Relaxed structures: BiClTe on GeS

In the stack, the two sheets are strained by up to about 3% to share a cell.

The stack (Bi10Cl10Ge20S20Te10), relaxed in r2SCAN+rVV10:
70
Lattice="11.4211 0 0 4.8894 13.9574 0 0 0 23.4113" pbc="T T F"
Ge 5.23 2.592 7.008
Ge 10.936 2.585 7.023
Ge 7.35 5.383 7.024
Ge 13.053 5.384 6.994
Ge 3.756 8.175 6.978
Ge 9.467 8.169 7.009
Ge 5.874 10.961 7.007
Ge 11.592 10.958 6.976
Ge 13.714 13.748 6.993
Ge 7.993 13.751 7.017
S 3.984 5.792 7.23
S 5.45 0.213 7.281
S 11.165 0.209 7.315
S 1.862 3.002 7.272
S 7.577 3.003 7.278
S 9.694 5.791 7.31
S 6.1 8.582 7.276
S 11.811 8.582 7.297
S 8.217 11.375 7.313
S 13.933 11.374 7.296
S 2.608 0.211 9.347
S 8.312 0.197 9.309
S 4.737 2.998 9.336
S 12.559 5.791 9.33
S 3.254 8.574 9.311
S 8.957 8.58 9.334
S 5.366 11.37 9.338
S 11.085 11.366 9.291
S 10.429 2.999 9.353
S 6.843 5.786 9.353
Ge 2.385 2.598 9.59
Ge 8.072 2.576 9.598
Ge 4.478 5.389 9.562
Ge 10.21 5.383 9.631
Ge 6.6 8.169 9.606
Ge 12.332 8.174 9.617
Ge 8.743 10.956 9.625
Ge 14.439 10.954 9.62
Ge 5.147 13.75 9.637
Ge 10.855 13.739 9.591
Te 5.205 1.118 13.026
Te 1.125 2.496 13.04
Te 8.482 3.906 13.035
Te 11.735 6.683 13.037
Te 7.668 8.077 13.04
Te 3.581 9.48 13.03
Te 10.92 10.869 13.027
Te 6.837 12.278 13.018
Te 14.188 13.665 13.022
Te 4.403 5.281 13.058
Bi 0.309 0.166 14.786
Bi 7.655 1.562 14.778
Bi 3.57 2.948 14.801
Bi 10.912 4.352 14.798
Bi 6.842 5.748 14.804
Bi 2.751 7.146 14.793
Bi 10.101 8.543 14.79
Bi 6.018 9.944 14.777
Bi 13.365 11.339 14.779
Bi 9.279 12.732 14.773
Cl 2.753 0.623 16.39
Cl 10.079 2.027 16.39
Cl 6.014 3.42 16.389
Cl 1.93 4.834 16.396
Cl 9.274 6.215 16.397
Cl 5.195 7.614 16.382
Cl 12.547 8.999 16.384
Cl 8.46 10.403 16.378
Cl 4.377 11.782 16.382
Cl 11.718 13.194 16.377
